Relaxed structures from a DFT study of a Si vacancy near the interface of Si4O5N2 on Si(001)

They can include metastable forms and reference structures, such as a clean host or a free molecule. Learned potentials proposed many of the starting structures, and made any amorphous part.

A periodic cell (H6N22O54Si153, charge +4), relaxed in r2SCAN:
235
Lattice="11.5491 0 0 0 11.5491 0 -0.5436 -0.5228 28.8671" pbc="T T T"
O 0.38 10.933 0.081
O 10.928 7.309 0.165
Si 4.66 11.292 0.214
Si 10.35 11.278 0.362
Si 9.431 3.859 0.539
Si 2.204 3.637 0.609
Si 4.613 8.073 0.694
Si 5.278 3.419 0.855
Si 1.738 11.222 0.942
Si 9.465 7.443 0.975
Si 2.324 7.674 1.041
O 5.076 9.748 1.127
O 5.621 6.978 1.364
Si 10.31 1.813 1.55
Si 5.17 1.199 1.997
Si 1.585 1.784 1.991
Si 1.847 5.577 2.02
Si 9.53 9.594 1.96
Si 5.576 5.495 2.193
Si 9.386 5.501 2.237
Si 1.845 9.473 2.44
Si 5.582 10.375 2.687
Si 11.428 5.568 3.41
Si 3.425 1.663 3.538
Si 3.658 5.575 3.537
Si 11.329 9.464 3.523
Si 7.682 9.781 3.484
Si 11.274 1.79 3.61
Si 7.487 5.416 3.57
Si 3.678 9.599 3.864
Si 11.363 7.498 4.82
Si 7.539 7.592 4.777
Si 7.543 0.245 4.916
Si 7.515 3.377 4.929
Si 3.665 3.633 4.859
Si 11.384 3.739 4.896
Si 3.717 7.508 4.93
Si 11.331 11.373 4.903
Si 3.543 -0.048 5.13
Si 5.589 3.624 6.246
Si 1.735 7.543 6.212
Si 9.437 7.541 6.183
Si 5.66 7.558 6.224
Si 5.603 -0.052 6.261
Si 9.423 -0.065 6.28
Si 1.756 3.678 6.255
Si 9.441 3.67 6.255
Si 1.619 -0.116 6.372
Si 1.744 5.627 7.595
Si 5.626 5.614 7.563
Si 9.421 5.634 7.581
Si 1.703 9.454 7.605
Si 5.601 9.508 7.558
Si 9.424 9.481 7.553
Si 1.706 1.806 7.679
Si 5.577 1.786 7.687
Si 9.491 1.8 7.683
Si 3.688 5.632 8.94
Si 3.656 9.495 8.917
Si 7.512 9.497 8.929
Si 11.342 9.489 8.945
Si 3.647 1.751 9.002
Si 7.526 1.761 8.984
Si 7.516 5.616 8.957
Si 11.359 5.628 8.953
Si -0.168 1.781 9.054
Si 3.647 -0.172 10.34
Si 7.513 -0.159 10.344
Si -0.175 3.713 10.344
Si 3.667 3.696 10.305
Si 7.511 3.688 10.302
Si -0.186 7.581 10.294
Si 3.657 7.586 10.284
Si 7.507 7.576 10.281
Si -0.169 -0.174 10.361
Si 9.423 3.636 11.642
Si 5.585 7.647 11.642
Si 9.441 7.603 11.631
Si 1.755 -0.183 11.741
Si 5.571 -0.17 11.702
Si 9.446 -0.168 11.698
Si 1.76 3.665 11.688
Si 5.595 3.679 11.659
Si 1.738 7.567 11.675
Si 9.465 5.613 12.838
Si 5.51 5.683 12.874
Si 5.55 1.765 13.043
Si 1.75 5.605 12.982
Si 9.435 1.746 13.061
Si 1.743 1.752 13.086
Si 1.803 9.45 13.113
Si 5.602 9.51 13.134
Si 9.434 9.484 13.079
Si 7.52 5.759 14.076
Si -0.236 5.436 14.26
Si 3.679 5.674 14.349
Si 7.49 1.7 14.411
Si -0.172 9.413 14.411
Si -0.201 1.687 14.464
Si 3.667 1.799 14.473
Si 7.554 9.613 14.532
Si 3.71 9.45 14.56
Si 7.274 3.837 15.288
Si -0.125 7.359 15.523
Si 7.501 7.54 15.594
Si -0.183 -0.257 15.819
Si 3.728 -0.113 15.843
Si -0.263 3.609 15.815
Si 3.59 3.795 15.76
Si 3.722 7.475 15.905
Si 7.612 -0.035 16.068
Si 9.052 3.843 16.763
Si 5.601 4.433 16.838
Si 9.48 7.077 16.784
H 1.697 1.66 17.021
Si 5.765 6.79 16.978
Si 1.663 6.88 16.957
Si 1.739 0.161 17.051
Si 1.687 4.369 17.088
Si 5.575 -0.06 17.343
N 9.293 5.414 17.385
Si 9.684 -0.059 17.497
O 8.284 2.757 17.772
O 1.329 7.85 18.233
O 5.362 10.084 18.213
N 5.645 1.328 18.438
O 6.036 3.937 18.365
N 9.764 7.619 18.409
O 10.239 1.124 18.507
O 1.967 3.677 18.541
O 6.288 6.949 18.515
O 9.453 10.213 18.459
Si 6.893 2.577 18.632
Si 9.708 5.988 18.945
Si 1.844 -0.073 19.389
O 11.149 5.426 19.423
Si 9.373 8.917 19.434
O 3.4 8.643 19.536
N 3.562 -0.127 19.616
Si 4.419 9.909 19.559
Si 1.794 8.362 19.697
Si 4.537 1.298 19.81
Si 7.14 7.021 19.902
Si 10.861 1.314 20.026
N 1.04 1.465 19.951
Si 1.92 3.013 20.032
N 7.791 8.629 20.022
O 7.419 2.28 20.116
N 8.489 5.875 20.101
N 1.178 9.976 20.062
N 3.483 2.511 20.559
O 1.355 7.078 20.67
O 7.536 -0.337 20.809
Si 0.453 5.675 20.799
O 10.367 9.004 20.761
O 5.395 9.662 20.818
O 10.563 -0.028 20.858
O 10.146 2.496 20.875
H 6.146 6.772 20.942
O 1.33 4.273 20.959
Si 6.999 9.709 21.078
Si -0.125 10.193 21.171
Si 7.047 1.152 21.253
N 5.365 1.156 21.362
Si 9.033 5.591 21.707
N 10.76 5.819 22.006
H 2.907 0.527 22.094
Si 3.871 1.63 22.077
O 8.615 4.12 22.219
Si 9.258 2.643 22.253
O 8.015 1.61 22.462
O 8.155 6.668 22.525
O 7.296 9.228 22.609
O 0.51 10.433 22.648
O 5.687 7.278 23.288
Si 7.253 7.754 23.278
O 10.204 2.425 23.536
O 3.889 2.113 23.639
H 1.343 4.73 23.665
Si 10.979 6.098 23.697
O 10.807 7.676 24.076
Si 0.998 10.905 24.143
O 3.24 7.966 24.208
N 0.891 5.402 24.271
O 2.502 -0.045 24.358
H 7.091 4.358 24.35
O 9.678 5.462 24.455
Si 4.725 7.402 24.575
O 0.053 0.545 24.685
Si 3.571 1.063 24.878
Si 10.478 1.667 24.927
N 7.871 7.696 24.88
N 0.886 9.45 25.031
N 7.157 4.902 25.201
O 4.949 0.303 25.278
Si 8.427 6.048 25.299
Si 10.919 8.734 25.303
O 4.643 5.965 25.365
Si 2.203 8.448 25.386
O 9.799 9.899 25.379
O 9.184 0.921 25.571
N 5.408 8.559 25.656
Si 1.394 5.54 25.91
Si 7.073 8.787 25.948
N 7.267 10.514 25.937
O 10.957 2.795 25.977
O 3.082 1.911 26.183
Si 5.775 5.107 26.178
O 1.835 7.069 26.153
Si 8.888 10.995 26.157
O 2.517 4.459 26.387
Si 5.922 -0.11 26.507
O 2.985 9.349 26.46
O 10.899 7.959 26.726
N 5.143 3.634 26.821
N 8.894 6.174 26.933
Si 3.44 3.279 27.005
N 0.045 5.308 26.96
Si 4.458 9.014 26.961
O 6.433 1.214 27.299
Si -0.362 3.682 27.284
Si 10.487 6.546 27.406
O 6.311 5.926 27.502
O 7.379 8.353 27.5
N 5.022 10.49 27.674
O 9.158 10.983 27.777
Si 6.127 2.681 27.921
Si 7.629 6.786 27.917
O 4.354 7.771 28.006
O 0.782 2.911 28.129
O 9.963 3.777 28.313
O 7.54 3.218 28.51
H 1.286 7.418 28.542
N 3.246 3.073 28.777
O 2.516 10.647 28.835

A periodic cell (H6N22O54Si153, charge +2), relaxed in r2SCAN:
235
Lattice="11.5491 0 0 0 11.5491 0 -0.5436 -0.5228 28.8671" pbc="T T T"
O 0.467 11.344 0.078
O 3.208 11.366 0.097
O 10.804 7.32 0.209
Si 10.392 11.411 0.278
Si 4.824 11.363 0.411
Si 2.223 3.578 0.634
Si 9.236 3.784 0.562
Si 5.27 3.325 0.796
Si 4.854 7.673 0.848
O 5.531 6.205 0.867
Si 9.321 7.439 1.014
Si 1.834 11.371 0.987
Si 2.479 7.598 1.092
Si 9.505 1.585 1.674
Si 9.563 9.713 1.803
O 5.864 8.417 1.936
Si 5.454 1.393 1.995
Si 1.845 5.53 2.025
Si 1.808 1.817 2.178
Si 5.545 5.168 2.161
Si 5.559 10.016 2.186
Si 9.343 5.46 2.253
Si 1.844 9.479 2.331
Si 7.544 0.116 2.611
Si 11.271 1.808 3.366
Si 11.41 5.536 3.393
Si 3.671 5.527 3.535
Si 11.299 9.508 3.469
Si 3.709 1.711 3.592
Si 7.456 5.107 3.581
Si 3.739 9.657 3.733
Si 11.35 7.504 4.737
Si 11.332 -0.085 4.793
Si 11.349 3.67 4.831
Si 3.703 7.541 4.814
Si 7.517 0.697 4.901
Si 3.721 3.652 4.938
Si 3.623 -0.051 5.085
Si 7.517 3.196 5.077
Si 7.487 6.932 5.088
Si 1.729 7.567 6.138
Si 5.651 -0.022 6.229
Si 9.411 -0.025 6.159
Si 1.731 3.658 6.215
Si 9.46 7.535 6.161
Si 5.573 7.555 6.228
Si 1.635 -0.092 6.264
Si 5.599 3.645 6.349
Si 9.476 3.658 6.288
Si 1.735 5.636 7.532
Si 1.698 9.487 7.522
Si 5.648 9.537 7.526
Si 9.389 9.531 7.475
Si 1.708 1.79 7.64
Si 5.619 5.616 7.625
Si 9.43 5.614 7.595
Si 5.572 1.762 7.725
Si 9.504 1.767 7.679
Si 3.653 9.515 8.846
Si 3.642 5.645 8.944
Si -0.161 5.651 8.948
Si 7.53 9.508 8.926
Si 11.332 9.51 8.874
Si 3.625 1.75 8.999
Si -0.154 1.771 9.04
Si 7.538 1.767 8.992
Si 7.53 5.65 8.983
Si -0.168 -0.181 10.349
Si 3.642 -0.184 10.318
Si -0.174 3.713 10.326
Si 3.66 3.694 10.298
Si 7.517 3.695 10.31
Si -0.184 7.62 10.268
Si 3.65 7.623 10.253
Si 7.524 7.605 10.3
Si 7.521 -0.153 10.355
Si 9.435 3.664 11.644
Si 9.46 7.623 11.64
Si 5.571 7.674 11.622
Si 1.757 -0.187 11.727
Si 5.556 -0.157 11.686
Si 9.456 -0.152 11.707
Si 1.759 3.684 11.682
Si 5.585 3.701 11.653
Si 1.737 7.59 11.66
Si 9.476 5.635 12.859
Si 5.521 5.712 12.864
Si 5.552 1.768 13.034
Si 1.744 5.622 12.982
Si 1.741 1.758 13.078
Si 9.443 1.769 13.071
Si 1.801 9.462 13.119
Si 5.606 9.529 13.133
Si 9.446 9.501 13.097
Si 7.508 5.79 14.058
Si -0.224 5.457 14.271
Si 3.682 5.695 14.332
Si 7.476 1.732 14.396
Si -0.161 9.426 14.425
Si -0.188 1.716 14.463
Si 3.667 1.82 14.46
Si 7.55 9.632 14.533
Si 3.711 9.465 14.558
Si 7.317 3.869 15.294
Si -0.13 7.376 15.551
Si 7.517 7.558 15.606
Si -0.184 -0.231 15.828
Si 3.729 -0.093 15.84
Si -0.267 3.625 15.847
Si 3.601 3.821 15.759
Si 3.726 7.485 15.906
Si 7.616 -0.008 16.07
Si 9.06 3.866 16.762
Si 5.617 4.45 16.817
Si 9.477 7.094 16.792
Si 5.772 6.804 16.969
Si 1.672 6.893 16.962
Si 1.742 0.172 17.055
H 1.722 1.671 17.056
Si 1.695 4.383 17.086
Si 5.577 -0.041 17.336
N 9.286 5.435 17.415
Si 9.678 -0.037 17.495
O 8.297 2.764 17.783
O 5.358 10.107 18.221
O 1.35 7.858 18.255
N 5.652 1.343 18.447
O 6.039 3.953 18.356
N 9.767 7.639 18.426
O 10.243 1.124 18.535
O 6.278 6.975 18.519
O 9.46 10.236 18.472
Si 6.901 2.599 18.626
O 1.975 3.705 18.556
Si 9.702 6.009 18.956
Si 1.844 -0.058 19.395
Si 9.377 8.939 19.439
O 11.136 5.447 19.459
N 3.562 -0.105 19.63
O 3.406 8.665 19.572
Si 4.423 9.934 19.569
Si 1.798 8.376 19.718
Si 4.542 1.319 19.813
Si 7.132 7.056 19.9
Si 10.867 1.326 20.042
N 1.045 1.484 19.964
Si 1.92 3.035 20.04
N 7.79 8.66 20.027
O 7.411 2.314 20.124
N 8.481 5.915 20.123
N 1.183 9.992 20.095
N 3.482 2.525 20.575
O 1.35 7.097 20.699
O 7.55 -0.307 20.823
Si 0.443 5.693 20.826
O 10.36 9.029 20.778
O 5.404 9.698 20.83
O 10.592 0.001 20.917
O 10.149 2.516 20.883
H 6.137 6.82 20.945
O 1.322 4.288 20.979
Si 7.008 9.74 21.085
Si -0.12 10.2 21.206
Si 7.053 1.183 21.257
N 5.369 1.172 21.37
Si 9.008 5.63 21.727
N 10.742 5.842 22.034
H 2.909 0.52 22.098
Si 3.87 1.627 22.081
O 8.607 4.147 22.227
Si 9.265 2.676 22.257
O 8.024 1.641 22.468
O 8.098 6.681 22.556
O 7.311 9.259 22.618
O 0.494 10.381 22.709
O 5.629 7.411 23.346
Si 7.22 7.796 23.307
O 10.225 2.482 23.54
O 3.885 2.093 23.647
Si 10.954 6.103 23.725
H 1.196 4.595 23.79
O 10.847 7.684 24.101
Si 0.982 10.894 24.193
H 7.073 4.356 24.304
N 0.828 5.367 24.332
O 3.195 8.072 24.328
O 2.497 -0.072 24.379
O 9.633 5.499 24.47
Si 4.677 7.483 24.649
O 0.057 0.576 24.685
Si 3.554 1.053 24.892
Si 10.463 1.685 24.92
N 7.828 7.714 24.912
N 7.091 4.925 25.14
N 0.867 9.485 25.161
O 4.919 0.296 25.326
O 4.558 5.991 25.319
Si 8.368 6.054 25.311
Si 10.899 8.73 25.339
O 9.771 9.887 25.302
O 9.138 0.913 25.448
Si 2.17 8.468 25.542
N 5.364 8.56 25.804
N 7.248 10.521 25.939
O 10.883 2.773 26.037
Si 1.299 5.515 25.979
Si 7.044 8.8 26.001
Si 5.701 5.128 26.106
Si 8.876 10.999 26.077
O 3.026 1.925 26.157
O 1.728 7.052 26.193
O 2.449 4.462 26.424
Si 5.922 -0.086 26.547
O 2.953 9.253 26.706
N 5.08 3.659 26.755
O 10.808 7.936 26.753
Si 3.392 3.278 27.001
N 8.828 6.12 26.956
N -0.042 5.257 27.059
O 6.478 1.278 27.241
Si 4.473 9.044 27.16
Si -0.416 3.606 27.387
O 6.236 6.022 27.367
Si 10.404 6.523 27.455
O 7.43 8.372 27.533
O 9.255 11.014 27.66
Si 6.098 2.744 27.843
N 5.072 10.551 27.767
Si 7.56 6.778 27.913
O 0.792 2.854 28.154
O 4.501 7.919 28.32
O 7.478 3.43 28.353
O 9.971 3.518 28.491
H 1.482 7.244 28.561
N 3.239 3.027 28.747

A periodic cell (H6N22O54Si153, charge +2), relaxed in r2SCAN:
235
Lattice="11.5491 0 0 0 11.5491 0 -0.5436 -0.5228 28.8671" pbc="T T T"
O 3.178 11.344 0.012
O 0.473 11.385 0.092
Si 4.804 0.036 0.213
O 10.835 7.312 0.216
Si 10.397 11.351 0.289
Si 5.093 2.336 0.464
Si 9.161 3.699 0.585
Si 2.231 3.559 0.689
Si 4.898 7.697 0.867
Si 9.363 7.467 1.032
Si 1.857 11.385 0.968
O 5.504 6.18 1.102
Si 2.522 7.645 1.104
Si 9.449 1.507 1.67
O 5.9 8.66 1.759
Si 9.574 9.705 1.897
Si 1.905 5.579 2.047
Si 5.639 10.283 2.076
Si 1.814 1.833 2.215
Si 9.368 5.46 2.221
Si 1.896 9.526 2.342
Si 5.531 5.311 2.518
Si 7.86 11.302 2.626
Si 5.58 2.936 2.672
Si 11.252 1.807 3.337
Si 11.435 5.587 3.378
Si 11.373 9.539 3.47
Si 3.826 9.839 3.641
Si 3.632 2.058 3.7
Si 7.56 5.396 3.689
Si 3.584 5.726 3.712
Si 11.358 -0.053 4.793
Si 7.247 3.121 4.775
Si 11.273 3.704 4.782
Si 11.389 7.559 4.752
Si 7.567 0.547 4.865
Si 3.71 7.777 4.861
Si 3.686 0.121 5.019
Si 3.494 3.871 5.129
Si 7.561 7.223 5.095
Si 9.336 3.68 6.144
Si 1.686 0.009 6.222
Si 5.673 0.01 6.213
Si 9.448 -0.005 6.176
Si 9.525 7.648 6.206
Si 1.735 7.687 6.176
Si 5.515 3.696 6.313
Si 1.534 3.779 6.34
Si 5.588 7.635 6.255
Si 9.367 5.647 7.516
Si 1.695 9.605 7.535
Si 9.421 9.6 7.541
Si 9.444 1.837 7.629
Si 5.589 5.672 7.603
Si 1.667 5.765 7.588
Si 5.631 9.595 7.56
Si 5.552 1.818 7.7
Si 1.663 1.853 7.659
Si 3.616 5.685 8.94
Si 11.303 5.723 8.945
Si 3.639 9.572 8.865
Si 7.523 9.567 8.939
Si 11.345 9.603 8.915
Si 3.603 1.793 8.989
Si 7.506 1.809 8.982
Si 11.334 1.83 9.029
Si 7.5 5.704 8.957
Si 3.62 -0.129 10.329
Si 3.645 3.738 10.294
Si 7.5 3.749 10.291
Si 11.35 3.776 10.315
Si 7.504 7.649 10.293
Si 3.633 7.662 10.254
Si 11.324 7.683 10.275
Si 7.501 -0.1 10.364
Si 11.347 -0.102 10.376
Si 5.57 3.734 11.645
Si 9.412 3.701 11.636
Si 1.711 7.617 11.649
Si 5.554 7.708 11.617
Si 9.429 7.676 11.647
Si 1.735 -0.138 11.735
Si 5.536 -0.121 11.69
Si 9.426 -0.112 11.725
Si 1.734 3.716 11.673
Si 9.458 5.674 12.849
Si 5.511 5.744 12.86
Si 5.541 1.803 13.033
Si 1.735 5.654 12.976
Si 1.728 1.798 13.082
Si 9.422 1.81 13.073
Si 1.778 9.492 13.11
Si 9.418 9.537 13.109
Si 5.589 9.559 13.132
Si 7.495 5.81 14.063
Si -0.24 5.473 14.26
Si 3.673 5.712 14.331
Si 7.462 1.751 14.402
Si -0.18 9.444 14.422
Si -0.207 1.732 14.46
Si 3.656 1.842 14.46
Si 3.691 9.478 14.549
Si 7.527 9.649 14.539
Si 7.296 3.885 15.293
Si -0.139 7.388 15.543
Si 7.504 7.574 15.614
Si -0.2 -0.217 15.827
Si 3.717 -0.082 15.83
Si -0.275 3.64 15.832
Si 3.596 3.836 15.757
Si 3.72 7.5 15.906
Si 7.605 0.001 16.069
Si 9.049 3.868 16.755
Si 5.609 4.455 16.833
Si 9.469 7.096 16.792
Si 1.732 0.176 17.047
Si 5.764 6.809 16.98
Si 1.664 6.894 16.953
H 1.705 1.674 17.053
Si 1.686 4.387 17.08
Si 5.569 -0.046 17.324
N 9.29 5.434 17.403
Si 9.663 -0.043 17.504
O 8.295 2.764 17.773
O 1.333 7.846 18.249
O 5.358 10.096 18.202
N 5.647 1.336 18.431
O 6.041 3.942 18.364
N 9.764 7.63 18.424
O 10.229 1.112 18.547
O 1.963 3.69 18.54
O 6.282 6.961 18.526
O 9.438 10.224 18.47
Si 6.902 2.583 18.624
Si 9.711 5.998 18.951
Si 1.843 -0.075 19.386
O 11.146 5.437 19.45
Si 9.368 8.925 19.442
O 3.403 8.645 19.543
N 3.562 -0.123 19.608
Si 4.421 9.914 19.55
Si 1.797 8.357 19.709
Si 4.541 1.302 19.797
Si 7.141 7.022 19.908
N 1.044 1.465 19.954
Si 1.919 3.017 20.024
N 7.79 8.629 20.038
Si 10.868 1.304 20.052
O 7.426 2.263 20.11
N 8.492 5.878 20.114
N 1.185 9.974 20.081
N 3.482 2.508 20.551
O 1.352 7.079 20.693
Si 0.45 5.67 20.824
O 10.362 9.006 20.77
O 5.394 9.669 20.814
O 7.544 -0.352 20.853
O 10.599 -0.026 20.919
O 10.158 2.486 20.904
H 6.144 6.774 20.947
O 1.331 4.268 20.965
Si 6.993 9.695 21.101
Si -0.115 10.171 21.2
Si 7.053 1.148 21.258
N 5.367 1.156 21.352
Si 9.022 5.581 21.72
N 10.753 5.785 22.037
H 2.903 0.498 22.065
Si 3.862 1.608 22.059
O 8.611 4.104 22.228
Si 9.271 2.635 22.28
O 8.02 1.608 22.471
O 8.116 6.638 22.534
O 7.263 9.187 22.628
O 0.506 10.326 22.696
Si 7.215 7.714 23.307
O 5.64 7.271 23.351
O 3.863 2.071 23.622
O 10.226 2.429 23.565
Si 10.96 6.018 23.739
H 1.159 4.465 23.835
O 10.87 7.598 24.109
Si 1.01 10.827 24.18
O 2.526 -0.141 24.341
O 3.207 7.944 24.32
H 7.054 4.283 24.377
N 0.824 5.266 24.353
O 9.627 5.425 24.474
O 0.098 0.52 24.666
Si 4.691 7.37 24.658
Si 3.572 0.997 24.849
Si 10.507 1.624 24.938
N 7.844 7.63 24.902
N 0.9 9.407 25.133
O 4.962 0.251 25.215
N 7.104 4.842 25.218
Si 8.376 5.984 25.337
Si 10.929 8.665 25.328
O 9.814 9.828 25.268
O 4.578 5.903 25.381
O 9.197 0.843 25.482
Si 2.188 8.374 25.528
N 5.382 8.482 25.77
N 7.292 10.429 25.858
O 10.97 2.704 26.047
Si 1.284 5.429 26.007
Si 7.058 8.723 25.974
O 3.054 1.842 26.136
Si 8.912 10.916 26.07
Si 5.717 5.05 26.193
O 1.724 6.968 26.192
Si 5.978 -0.155 26.42
O 2.42 4.37 26.488
O 2.972 9.173 26.677
N 5.072 3.58 26.809
O 10.826 7.898 26.754
O 6.642 1.22 27.007
Si 3.388 3.186 27.019
N 8.832 6.094 26.979
N -0.074 5.205 27.072
Si 4.495 8.977 27.13
Si -0.488 3.564 27.408
O 6.25 5.936 27.463
Si 10.41 6.497 27.47
O 7.412 8.326 27.52
N 5.089 10.514 27.65
O 9.259 10.873 27.66
Si 6.06 2.529 27.793
Si 7.571 6.748 27.945
O 0.661 2.889 28.312
O 9.749 3.437 28.329
O 4.499 7.82 28.264
O 7.246 3.314 28.579
H 1.513 7.287 28.575
N 3.204 2.817 28.742

A periodic cell (H6N22O54Si153, charge +1, net moment 1 μB), relaxed in r2SCAN:
235
Lattice="11.5491 0 0 0 11.5491 0 -0.5436 -0.5228 28.8671" pbc="T T T"
O 10.944 7.04 0.129
O 0.414 11.284 0.148
O 3.165 11.329 0.143
Si 10.332 11.289 0.366
Si 4.767 11.156 0.493
Si 2.247 3.579 0.623
Si 9.287 3.651 0.56
Si 5.308 3.49 0.824
Si 4.605 8.13 0.859
Si 9.502 7.252 0.952
Si 1.792 11.376 1.033
Si 2.321 7.613 1.056
O 4.887 9.707 1.361
O 5.621 7.008 1.491
Si 9.491 1.508 1.743
Si 9.65 9.41 1.778
Si 5.442 1.372 1.949
Si 1.812 5.528 2.011
Si 1.789 1.842 2.182
Si 9.351 5.351 2.237
Si 5.578 5.492 2.215
Si 1.716 9.456 2.339
Si 7.51 0.475 2.78
Si 7.664 9.586 2.957
Si 11.278 1.829 3.367
Si 11.398 5.529 3.405
Si 3.707 1.702 3.529
Si 3.636 5.505 3.526
Si 11.258 9.469 3.512
Si 7.476 5.405 3.607
Si 3.386 9.49 3.881
Si 7.532 7.648 4.672
Si 11.314 -0.076 4.77
Si 11.341 7.498 4.776
Si 3.732 3.631 4.919
Si 11.354 3.685 4.851
Si 3.726 7.452 4.888
Si 3.697 -0.078 5.001
Si 7.527 1.004 5.012
Si 7.515 3.5 5.142
Si 9.416 7.64 6.137
Si 1.66 -0.108 6.204
Si 5.678 0.07 6.23
Si 9.417 0.095 6.169
Si 1.748 3.678 6.21
Si 1.704 7.577 6.177
Si 5.679 7.654 6.173
Si 9.502 3.79 6.331
Si 5.571 3.77 6.384
Si 1.707 9.518 7.527
Si 5.652 9.609 7.509
Si 9.403 9.622 7.463
Si 1.736 1.793 7.605
Si 1.752 5.647 7.558
Si 5.623 5.759 7.61
Si 9.445 5.761 7.595
Si 5.554 1.855 7.723
Si 9.519 1.872 7.691
Si 3.664 9.572 8.842
Si -0.167 5.718 8.95
Si 3.673 5.719 8.946
Si 7.538 9.562 8.912
Si 11.334 9.576 8.876
Si -0.128 1.818 9.026
Si 3.625 1.805 9.005
Si 7.536 1.819 8.983
Si 7.536 5.702 8.973
Si 3.644 -0.134 10.316
Si 7.523 -0.105 10.345
Si 7.519 3.747 10.299
Si -0.148 3.768 10.315
Si 3.665 3.756 10.293
Si -0.17 7.68 10.271
Si 3.651 7.684 10.261
Si 7.529 7.654 10.29
Si -0.158 -0.123 10.351
Si 5.591 3.739 11.645
Si 9.446 3.695 11.623
Si 5.577 7.718 11.617
Si 9.465 7.664 11.633
Si 1.766 -0.14 11.73
Si 5.56 -0.119 11.679
Si 9.458 -0.112 11.701
Si 1.772 3.733 11.679
Si 1.743 7.648 11.668
Si 9.483 5.666 12.845
Si 5.53 5.75 12.857
Si 5.557 1.803 13.026
Si 1.75 5.666 12.981
Si 1.747 1.804 13.076
Si 9.446 1.808 13.065
Si 1.804 9.51 13.126
Si 9.449 9.537 13.092
Si 5.61 9.567 13.13
Si 7.514 5.813 14.046
Si -0.219 5.483 14.26
Si 3.691 5.725 14.324
Si 7.478 1.757 14.386
Si -0.159 9.455 14.423
Si -0.184 1.742 14.454
Si 3.673 1.849 14.452
Si 7.552 9.659 14.527
Si 3.716 9.495 14.556
Si 7.322 3.89 15.286
Si -0.132 7.398 15.543
Si 7.521 7.581 15.598
Si -0.193 -0.205 15.827
Si 3.731 -0.065 15.834
Si -0.265 3.645 15.843
Si 3.609 3.847 15.752
Si 3.73 7.508 15.899
Si 7.615 0.016 16.067
Si 9.059 3.875 16.749
Si 5.623 4.465 16.812
Si 9.477 7.109 16.777
Si 1.676 6.899 16.941
Si 1.741 0.193 17.041
Si 5.774 6.819 16.954
H 1.721 1.692 17.06
Si 1.703 4.39 17.081
Si 5.574 -0.025 17.328
N 9.282 5.448 17.395
Si 9.668 -0.028 17.492
O 8.299 2.778 17.785
O 1.347 7.86 18.237
O 5.362 10.118 18.213
N 5.645 1.354 18.449
O 6.041 3.962 18.355
N 9.765 7.642 18.418
O 10.233 1.122 18.549
O 6.276 6.985 18.509
O 9.447 10.241 18.468
Si 6.901 2.606 18.623
O 1.995 3.704 18.554
Si 9.703 6.01 18.934
Si 1.843 -0.057 19.375
O 11.14 5.441 19.428
Si 9.371 8.938 19.428
N 3.559 -0.107 19.624
O 3.408 8.664 19.555
Si 4.423 9.934 19.555
Si 1.8 8.375 19.695
Si 4.538 1.317 19.815
Si 7.134 7.044 19.886
Si 10.869 1.318 20.049
N 1.045 1.482 19.959
Si 1.925 3.03 20.036
N 7.79 8.648 20.029
O 7.408 2.299 20.121
N 8.48 5.897 20.101
N 1.181 9.989 20.067
N 3.478 2.512 20.598
O 1.349 7.094 20.678
O 7.55 -0.327 20.833
Si 0.443 5.689 20.796
O 10.359 9.021 20.764
O 5.398 9.688 20.82
O 10.605 -0.009 20.926
O 10.152 2.498 20.905
H 6.142 6.799 20.932
O 1.323 4.289 20.968
Si 7.001 9.719 21.087
Si -0.114 10.182 21.187
Si 7.046 1.165 21.251
N 5.365 1.149 21.369
Si 9.006 5.606 21.702
N 10.737 5.826 21.996
H 2.897 0.487 22.097
Si 3.868 1.585 22.098
O 8.608 4.127 22.218
Si 9.253 2.651 22.27
O 8.003 1.626 22.469
O 8.104 6.658 22.537
O 7.284 9.225 22.62
O 0.516 10.322 22.683
O 5.632 7.331 23.328
Si 7.214 7.755 23.3
O 10.184 2.424 23.568
O 3.913 2 23.68
H 1.259 4.639 23.656
Si 10.955 6.072 23.686
O 10.808 7.649 24.067
Si 0.974 10.824 24.178
H 7.026 4.346 24.265
N 0.847 5.342 24.255
O 3.197 7.975 24.298
O 2.477 -0.125 24.386
O 9.643 5.447 24.43
Si 4.684 7.404 24.636
O 0.01 0.479 24.651
Si 3.555 0.968 24.93
Si 10.427 1.587 24.925
N 7.824 7.66 24.903
N 7.099 4.871 25.127
N 0.852 9.404 25.126
O 4.595 5.929 25.344
Si 8.376 5.997 25.276
Si 10.883 8.662 25.332
O 4.889 0.179 25.401
O 9.751 9.813 25.372
O 9.108 0.821 25.479
Si 2.16 8.388 25.502
N 5.359 8.503 25.769
Si 1.332 5.43 25.905
Si 7.033 8.718 26.019
N 7.223 10.441 26.016
O 10.884 2.636 26.055
Si 5.73 5.051 26.131
O 3.031 1.846 26.194
O 1.745 6.969 26.167
Si 8.851 10.922 26.151
O 2.493 4.384 26.324
Si 5.874 -0.203 26.644
O 2.935 9.226 26.633
N 5.111 3.562 26.724
O 10.832 7.823 26.72
N 8.848 6.035 26.909
Si 3.414 3.227 26.988
N -0.013 5.13 26.95
Si 4.435 8.941 27.117
O 6.38 1.161 27.366
Si -0.382 3.503 27.37
Si 10.447 6.381 27.375
O 6.271 5.854 27.459
O 7.401 8.244 27.54
O 9.221 10.947 27.732
N 5.035 10.389 27.841
Si 6.111 2.688 27.873
Si 7.609 6.66 27.928
O 0.863 2.797 28.118
O 4.39 7.699 28.151
O 7.562 3.277 28.302
O 10.04 3.437 28.516
H 1.303 7.308 28.541
N 3.272 3.099 28.749
